Relaxed structures: P213 CoSi(100) on I41md TaP(101)

3 cells of CoSi(100) on 3 of TaP(101), with [011] along [1-1-1]; the film is strained by +4.1% and −1.6% in the plane and −0.7% along its normal. The learned potential PET-MAD placed the film on the substrate, for up to three pairs of terminations. DFT then relaxed up to 6 Å on each side of the interface, with the rest of the substrate held and the rest of the film rigid, and the same atoms of each slab alone.

The interface (36 Co, 24 P, 36 Si and 24 Ta atoms), relaxed in r2SCAN+rVV10:
120
Lattice="1.6588 5.9123 0 -9.9531 0 0 0 0 38.4" pbc="T T F"
P -8.307 1.774 6.718
P -4.989 1.774 6.718
P -1.671 1.774 6.718
Ta -6.635 5.642 7.951
Ta -3.317 5.642 7.951
Ta 0 5.642 7.951
Ta -6.636 2.275 8.573
Ta -3.318 2.275 8.573
Ta 0 2.275 8.573
P -8.294 4.146 9.052
P -4.976 4.146 9.052
P -1.658 4.146 9.052
P -8.295 0.973 9.984
P -4.977 0.973 9.984
P -1.66 0.973 9.984
Ta -6.635 4.569 10.98
Ta -3.317 4.569 10.98
Ta 0.001 4.569 10.98
Ta -6.635 1.401 11.8
Ta -3.317 1.401 11.8
Ta 0 1.401 11.8
P -8.294 3.214 12.311
P -4.977 3.214 12.311
P -1.659 3.214 12.311
P -8.294 0.025 13.107
P -4.976 0.025 13.107
P -1.659 0.025 13.107
Ta -6.637 3.639 14.171
Ta -3.32 3.646 14.185
Ta 0 3.638 14.164
Ta 0 0.448 14.969
Ta -6.633 0.454 14.985
Ta -3.323 0.457 14.972
P -8.29 2.271 15.504
P -4.986 2.289 15.518
P -1.66 2.28 15.48
P -6.609 4.988 16.276
P -3.303 5.007 16.315
P -0.03 4.98 16.284
Ta 0.003 2.725 17.347
Ta -6.683 2.756 17.413
Ta -3.299 2.761 17.366
Ta -8.277 5.333 18.077
Ta -4.982 5.286 18.2
P -1.662 1.243 18.326
Ta -1.648 5.252 18.263
P -4.976 1.26 18.392
P -8.336 1.226 18.588
Si 0.572 3.702 19.95
Co -1.365 2.535 20.018
Co -7.097 4.212 20.04
Si -3.196 3.976 20.085
Si -6.854 1.994 20.194
Si -1.112 0.188 20.323
Co -5.1 0.419 20.293
Co -8.975 0.915 20.761
Si -5.33 5.232 20.949
Si -3.202 1.373 20.981
Co -1.262 4.994 21.016
Co -4.996 2.942 21.103
Co 1.273 5.029 22.172
Co -6.535 1.132 22.298
Si -0.72 1.702 22.257
Co -2.608 3.126 22.282
Si -6.892 3.539 22.292
Si -3.004 5.505 22.393
Si -8.471 0.234 23.053
Si -0.628 4.16 23.079
Co -2.583 0.587 23.175
Si -4.537 2.201 23.162
Co -8.725 2.531 23.189
Co -4.884 4.516 23.205
Co -1.176 2.394 24.432
Co -7.279 4.373 24.429
Co -5.052 0.418 24.456
Si -6.907 1.938 24.48
Si -3.022 3.902 24.481
Si 0.861 5.877 24.452
Co -8.905 0.976 25.341
Si -3.126 1.316 25.293
Co -5.034 2.947 25.341
Si 0.745 3.287 25.293
Co -1.164 4.918 25.341
Si -5.338 5.258 25.293
Co -6.485 1.129 26.603
Si -0.769 1.577 26.642
Co -2.615 3.1 26.603
Si -6.851 3.548 26.642
Co 1.256 5.07 26.603
Si -2.981 5.518 26.642
Si -8.405 0.225 27.456
Co -2.629 0.571 27.5
Si -4.534 2.195 27.456
Co -8.712 2.542 27.5
Si -0.664 4.166 27.456
Co -4.841 4.513 27.5
Co -5.038 0.408 28.743
Co -1.167 2.379 28.743
Co -7.25 4.35 28.743
Si -6.893 1.938 28.808
Si -3.022 3.909 28.808
Si 0.849 5.879 28.808
Co -8.89 0.95 29.616
Si -3.118 1.311 29.625
Co -5.019 2.92 29.616
Si 0.752 3.282 29.625
Co -1.149 4.891 29.616
Si -5.33 5.253 29.625
Co -6.461 1.16 30.89
Co -2.591 3.13 30.89
Co 1.28 5.101 30.89
Si -0.778 1.58 31.068
Si -6.861 3.551 31.068
Si -2.99 5.522 31.068
Si -8.323 0.137 31.746
Co -2.675 0.521 31.682
Si -4.452 2.108 31.746
Co -8.757 2.492 31.682
Si -0.582 4.079 31.746
Co -4.886 4.463 31.682

The strained slab of P213 CoSi(100) alone (36 Co and 36 Si atoms), relaxed in r2SCAN+rVV10:
72
Lattice="1.6588 5.9123 0 -9.9531 0 0 0 0 25.6" pbc="T T F"
Si -0.848 0.026 7.035
Si -6.931 1.997 7.035
Si -3.06 3.968 7.035
Co -5.106 0.386 7.067
Co -1.236 2.357 7.067
Co -7.318 4.328 7.067
Si -3.156 1.318 7.677
Si 0.715 3.288 7.677
Si -5.368 5.259 7.677
Co -8.886 0.973 7.856
Co -5.016 2.943 7.856
Co -1.145 4.914 7.856
Co -6.511 1.119 9.131
Si -0.786 1.56 9.137
Co -2.641 3.089 9.131
Si -6.868 3.531 9.137
Co 1.23 5.06 9.131
Si -2.997 5.502 9.137
Si -8.423 0.191 9.946
Si -4.552 2.161 9.946
Si -0.682 4.132 9.946
Co -2.646 0.549 10.001
Co -8.729 2.52 10.001
Co -4.858 4.49 10.001
Co -5.061 0.383 11.277
Si -6.906 1.909 11.312
Co -1.19 2.354 11.277
Si -3.035 3.88 11.312
Co -7.273 4.324 11.277
Si 0.835 5.851 11.312
Si -3.135 1.289 12.127
Si 0.735 3.26 12.127
Si -5.347 5.23 12.127
Co -8.914 0.949 12.175
Co -5.044 2.919 12.175
Co -1.173 4.89 12.175
Co -6.495 1.101 13.437
Co -2.624 3.072 13.437
Co 1.247 5.043 13.437
Si -0.778 1.55 13.476
Si -6.861 3.52 13.476
Si -2.99 5.491 13.476
Si -8.414 0.197 14.289
Co -2.639 0.544 14.333
Si -4.544 2.168 14.289
Co -8.721 2.515 14.333
Si -0.673 4.139 14.289
Co -4.85 4.485 14.333
Co -5.047 0.381 15.576
Si -6.902 1.91 15.641
Co -1.176 2.352 15.576
Si -3.032 3.881 15.641
Co -7.259 4.322 15.576
Si 0.839 5.852 15.641
Co -8.899 0.922 16.45
Co -5.028 2.893 16.45
Co -1.158 4.864 16.45
Si -3.128 1.284 16.459
Si 0.743 3.255 16.459
Si -5.34 5.225 16.459
Co -6.471 1.132 17.723
Co -2.6 3.103 17.723
Co 1.271 5.074 17.723
Si -0.787 1.553 17.901
Si -6.87 3.523 17.901
Si -2.999 5.494 17.901
Co -2.684 0.494 18.515
Co -8.766 2.465 18.515
Co -4.896 4.436 18.515
Si -8.332 0.11 18.579
Si -4.462 2.081 18.579
Si -0.591 4.051 18.579

The interface (36 Co, 24 P, 36 Si and 24 Ta atoms), relaxed in r2SCAN+rVV10:
120
Lattice="1.6588 5.9123 0 -9.9531 0 0 0 0 38.4" pbc="T T F"
Ta -6.639 5.848 7.005
Ta -3.321 5.848 7.005
Ta -0.003 5.848 7.005
Ta -6.636 2.245 7.681
Ta -3.318 2.245 7.681
Ta 0 2.245 7.681
P -8.294 4.185 7.957
P -4.976 4.185 7.957
P -1.659 4.185 7.957
P -8.294 1.037 9.075
P -4.977 1.037 9.075
P -1.659 1.037 9.075
Ta -6.635 4.605 9.957
Ta -3.317 4.605 9.957
Ta 0.001 4.605 9.957
Ta -6.635 1.441 10.863
Ta -3.317 1.441 10.863
Ta 0 1.441 10.863
P -8.295 3.282 11.319
P -4.977 3.282 11.319
P -1.659 3.282 11.319
P -8.294 0.025 12.126
P -4.976 0.025 12.126
P -1.659 0.025 12.126
Ta -6.635 3.654 13.187
Ta -3.318 3.654 13.187
Ta 0 3.654 13.187
Ta -6.647 0.455 13.999
Ta -3.313 0.469 13.981
Ta 0.006 0.452 13.996
P -8.291 2.274 14.51
P -5.004 2.277 14.511
P -1.641 2.275 14.482
P -6.646 4.993 15.333
P -3.303 5.016 15.292
P 0.012 5.021 15.322
Ta -3.3 2.718 16.29
Ta 0.011 2.718 16.347
Ta -6.669 2.694 16.428
Ta -4.927 5.541 17.126
Ta -1.645 5.507 17.128
Ta -8.303 5.433 17.257
P -1.656 1.434 17.693
P -8.402 1.338 17.848
P -4.948 1.475 17.761
P -3.31 4.072 18.285
P -0.065 3.969 18.474
P -6.324 4.082 18.494
Si -5.366 0.168 19.804
Co -5.619 2.435 19.753
Co -1.823 4.56 19.817
Co -9.638 0.771 19.853
Si -1.606 2.134 19.859
Si -7.993 4.476 19.873
Si -7.637 1.546 20.485
Co -5.73 5.098 20.534
Si -3.76 3.43 20.591
Co 0.273 3.261 20.671
Si -0.028 5.616 20.705
Co -3.515 1.163 20.78
Co -7.218 3.351 21.839
Co -3.321 5.249 21.932
Co -1.064 1.419 22.012
Si -5.354 1.794 21.992
Si -1.476 3.79 22.036
Si -7.504 5.805 21.973
Si -5.268 4.389 22.746
Si -3.022 0.462 22.848
Co -7.2 0.79 22.833
Si -9.075 2.442 22.789
Co -3.348 2.771 22.884
Co 0.562 4.768 22.861
Si -5.381 0.192 24.149
Co -9.592 0.652 24.116
Co -5.757 2.632 24.103
Si -7.579 4.143 24.144
Co -1.874 4.589 24.132
Si -1.498 2.174 24.174
Co -3.51 1.212 25.023
Si -7.684 1.552 24.974
Co 0.361 3.183 25.023
Si -3.813 3.522 24.974
Co -5.722 5.153 25.023
Si 0.057 5.493 24.974
Co -1.09 1.365 26.284
Si -5.327 1.813 26.323
Co -7.172 3.335 26.284
Si -1.456 3.783 26.323
Co -3.302 5.306 26.284
Si -7.538 5.754 26.323
Si -3.01 0.46 27.137
Si -9.092 2.431 27.137
Si -5.221 4.402 27.137
Co -7.187 0.807 27.181
Co -3.316 2.778 27.181
Co 0.554 4.748 27.181
Co -9.595 0.644 28.424
Co -5.725 2.615 28.424
Co -1.854 4.585 28.424
Si -5.368 0.203 28.489
Si -1.498 2.174 28.489
Si -7.58 4.144 28.489
Co -3.494 1.185 29.297
Si -7.676 1.547 29.306
Co 0.376 3.156 29.297
Si -3.805 3.518 29.306
Co -5.706 5.127 29.297
Si 0.065 5.488 29.306
Co -1.066 1.395 30.571
Co -7.148 3.366 30.571
Co -3.278 5.337 30.571
Si -5.336 1.816 30.749
Si -1.465 3.787 30.749
Si -7.548 5.757 30.749
Si -2.928 0.373 31.427
Co -7.232 0.757 31.363
Si -9.01 2.344 31.427
Co -3.362 2.728 31.363
Si -5.139 4.314 31.427
Co 0.509 4.699 31.363
